Relaxed point defects in SiC (P63mc)

Each is one defect in a periodic cell, named by the atoms that it adds and removes. Nearby atoms may have rearranged, and its site needn't be the most stable one. Unless it was free, the lattice is the bulk crystal's, which may come from another functional.

As in place of one Si atom (AsC48Si47, charge -1), loosely relaxed in r2SCAN:
96
Lattice="0 0 10.0763 9.2329 5.3306 0 0 10.6612 0" pbc="T T T"
Si 9.231 5.367 0.001
Si 7.723 7.979 0
C 1.673 2.741 1.883
C -0.001 5.327 1.891
C 3.088 5.339 1.883
C 6.159 5.334 1.89
C 1.543 7.983 1.886
C 4.6 7.996 1.88
C 7.559 8.08 1.885
C 0.007 10.505 1.884
C 3.075 10.663 1.889
C 6.145 10.676 1.881
C 4.63 13.328 1.884
C 7.692 13.316 1.884
As 9.23 7.107 2.1
Si 4.611 4.438 2.513
Si 1.558 4.465 2.532
Si 3.076 7.104 2.499
Si 6.119 7.113 2.532
Si 1.553 9.742 2.536
Si 4.621 9.767 2.507
Si 7.669 9.804 2.535
Si 3.107 12.442 2.533
Si 6.157 12.439 2.499
Si 9.231 12.441 2.517
Si 7.682 15.075 2.532
C 1.535 4.448 4.416
C 4.61 4.438 4.408
C 7.686 4.438 4.417
C -0.001 7.113 4.412
C 3.076 7.107 4.401
C 6.147 7.1 4.417
C 9.229 7.107 4.424
C 1.546 9.769 4.42
C 4.621 9.769 4.403
C 7.696 9.78 4.419
C 3.083 12.431 4.417
C 6.155 12.438 4.4
Si 0 0.018 5.023
Si 1.521 2.654 5.021
Si 0 5.336 5.039
Si 3.075 5.331 5.035
Si 6.15 5.326 5.037
Si 1.541 7.996 5.039
Si 4.615 7.994 5.034
Si 7.708 7.987 5.024
Si 3.084 10.657 5.036
Si 6.156 10.662 5.034
Si 4.617 13.323 5.035
Si 7.692 13.328 5.038
C 1.541 2.665 6.924
C 0 5.334 6.92
C 3.081 5.331 6.92
C 6.152 5.327 6.917
C 1.539 7.992 6.924
C 4.612 7.996 6.92
C 7.689 7.997 6.926
C 0 10.658 6.926
C 3.081 10.658 6.917
C 6.153 10.662 6.92
C 4.621 13.326 6.92
C 7.695 13.322 6.924
Si -0.001 3.556 7.551
Si 3.079 3.552 7.554
Si 1.541 6.216 7.554
Si 4.62 6.219 7.553
Si 7.69 6.217 7.552
Si 0.001 8.885 7.559
Si 3.077 8.886 7.554
Si 6.153 8.884 7.556
Si 1.543 11.546 7.554
Si 4.615 11.549 7.552
Si 7.694 11.546 7.555
Si 6.158 14.215 7.554
C 0 3.577 9.438
C 3.083 3.557 9.44
C 6.157 3.555 9.447
C 1.539 6.22 9.447
C 4.618 6.221 9.446
C 7.675 6.209 9.437
C 0.003 8.879 9.445
C 3.078 8.885 9.447
C 6.153 8.89 9.442
C 1.56 11.539 9.442
C 4.617 11.552 9.445
C 7.696 11.551 9.448
Si 1.51 2.651 10.075
Si 4.616 2.665 10.071
Si 0 5.333 10.072
Si 3.076 5.331 10.07
Si 6.153 5.33 10.07
Si 1.541 7.996 10.074
Si 4.617 7.998 10.069
Si 3.083 10.659 10.069
Si 6.154 10.663 10.07
Si 7.695 13.329 10.073

As in place of one Si atom (AsC92Si91, charge +1), relaxed in r2SCAN:
184
Lattice="1.5388 7.9959 10.0763 10.7717 7.9959 0 -9.2329 10.6612 0" pbc="T T T"
Si -1.544 2.695 0.008
Si 1.544 2.695 0.008
Si -3.076 5.335 0.002
Si 0 5.338 0.002
Si 3.076 5.336 0.002
Si 6.148 5.327 0.003
Si -4.608 7.993 0.003
Si -1.536 7.998 0.001
Si 1.539 7.998 0.001
Si 4.611 7.995 0.001
Si 7.664 7.985 0.008
Si -6.126 10.65 0.009
Si -3.073 10.66 0.002
Si 0.001 10.661 0.001
Si 3.078 10.662 0.001
Si 6.153 10.663 0.003
Si -4.615 13.327 0.004
Si -1.542 13.323 0.003
Si 1.539 13.322 0.003
Si 4.621 13.324 0.003
Si -0.024 15.97 0.009
Si 3.102 15.971 0.009
As 1.538 18.656 0.007
C 1.538 2.664 1.89
C 0 5.332 1.889
C 3.076 5.331 1.89
C -4.614 7.995 1.89
C -1.538 7.997 1.889
C 1.539 7.998 1.89
C 4.617 7.996 1.889
C 7.693 7.994 1.89
C -6.155 10.66 1.89
C -3.078 10.661 1.889
C 0.001 10.663 1.888
C 3.08 10.663 1.889
C 6.157 10.661 1.89
C 9.234 10.661 1.89
C -4.618 13.326 1.89
C -1.54 13.326 1.89
C 1.54 13.327 1.89
C 4.619 13.326 1.89
C 7.696 13.327 1.89
C -3.08 15.99 1.89
C -0.001 15.991 1.89
C 3.079 15.99 1.89
C 1.539 18.656 1.933
Si -1.538 4.449 2.524
Si 1.539 4.448 2.523
Si -3.074 7.108 2.521
Si 0.001 7.111 2.519
Si 3.077 7.109 2.518
Si 6.148 7.104 2.524
Si -4.609 9.77 2.524
Si -1.537 9.774 2.519
Si 1.54 9.775 2.517
Si 4.616 9.774 2.519
Si 7.691 9.774 2.525
Si 10.772 9.799 2.54
Si -6.152 12.439 2.525
Si -3.078 12.436 2.522
Si 0 12.438 2.52
Si 3.079 12.438 2.52
Si 6.158 12.438 2.522
Si -4.619 15.102 2.522
Si -1.545 15.098 2.524
Si 1.539 15.098 2.524
Si 4.624 15.099 2.525
Si -0.024 17.754 2.54
Si 3.101 17.754 2.54
C 1.539 4.442 4.415
C 0.001 7.109 4.415
C 3.077 7.108 4.415
C -4.616 9.772 4.416
C -1.54 9.774 4.414
C 1.539 9.773 4.414
C 4.617 9.774 4.414
C 7.694 9.773 4.415
C -6.155 12.438 4.416
C -3.078 12.438 4.415
C -0.001 12.438 4.414
C 3.078 12.439 4.414
C 6.156 12.439 4.415
C 9.233 12.439 4.416
C -4.617 15.103 4.416
C -1.541 15.103 4.416
C 1.538 15.102 4.415
C 4.617 15.103 4.416
C 7.695 15.104 4.415
C -3.078 17.768 4.415
C -0.001 17.768 4.42
C 3.077 17.767 4.42
C 1.538 20.434 4.42
Si -0.001 5.332 5.034
Si -1.54 7.997 5.033
Si 1.539 7.998 5.031
Si 4.617 7.997 5.034
Si -3.078 10.662 5.039
Si -0.001 10.663 5.033
Si 3.078 10.663 5.033
Si 6.154 10.664 5.039
Si 9.229 10.663 5.042
Si -4.615 13.326 5.04
Si -1.539 13.325 5.04
Si 1.538 13.324 5.038
Si 4.616 13.326 5.04
Si 7.693 13.328 5.04
Si -6.154 15.992 5.035
Si -3.079 15.991 5.04
Si -0.001 15.986 5.042
Si 3.077 15.986 5.042
Si 6.156 15.991 5.04
Si -1.543 18.659 5.042
Si 1.538 18.656 5.045
Si 4.62 18.658 5.043
Si 3.081 21.323 5.042
C 1.539 7.996 6.935
C -3.079 10.662 6.928
C -0.001 10.663 6.925
C 3.079 10.664 6.925
C 6.157 10.663 6.928
C -4.616 13.327 6.928
C -1.54 13.327 6.928
C 1.538 13.325 6.927
C 4.617 13.327 6.928
C 7.696 13.328 6.929
C 10.771 13.325 6.926
C -6.153 15.99 6.926
C -3.078 15.993 6.928
C -0.001 15.991 6.927
C 3.078 15.991 6.927
C 6.156 15.992 6.928
C 9.231 15.992 6.926
C -4.614 18.657 6.926
C -1.539 18.658 6.927
C 1.539 18.657 6.927
C 4.617 18.657 6.928
C 0.001 21.323 6.928
C 3.078 21.322 6.928
Si -0.008 8.89 7.527
Si 3.087 8.89 7.528
Si -7.693 16.871 7.528
Si -1.542 11.552 7.556
Si 1.539 11.552 7.554
Si 4.62 11.553 7.555
Si 7.695 11.551 7.559
Si -3.078 14.215 7.559
Si 0 14.215 7.557
Si 3.077 14.215 7.557
Si 6.155 14.216 7.558
Si 9.232 14.215 7.555
Si -4.614 16.88 7.555
Si -1.538 16.88 7.558
Si 1.539 16.879 7.558
Si 4.616 16.88 7.558
Si 7.69 16.883 7.555
Si -3.074 19.548 7.556
Si 0.001 19.546 7.558
Si 3.078 19.544 7.559
Si 6.154 19.546 7.559
Si 1.539 22.207 7.556
Si 4.617 22.207 7.556
C 3.109 8.902 9.441
C 10.74 16.897 9.44
C 3.078 24.839 9.441
C 1.539 11.55 9.452
C -1.541 11.55 9.452
C 4.619 11.55 9.452
C -3.076 14.215 9.453
C 0 14.216 9.452
C 3.077 14.217 9.452
C 6.155 14.215 9.453
C 9.232 14.214 9.453
C -4.616 16.879 9.453
C -1.538 16.881 9.452
C 1.54 16.881 9.451
C 4.617 16.882 9.452
C 7.692 16.882 9.452
C -3.076 19.547 9.451
C 0 19.546 9.452
C 3.078 19.546 9.453
C 6.157 19.546 9.453
C -1.54 22.21 9.454
C 1.539 22.208 9.452
C 4.617 22.208 9.452
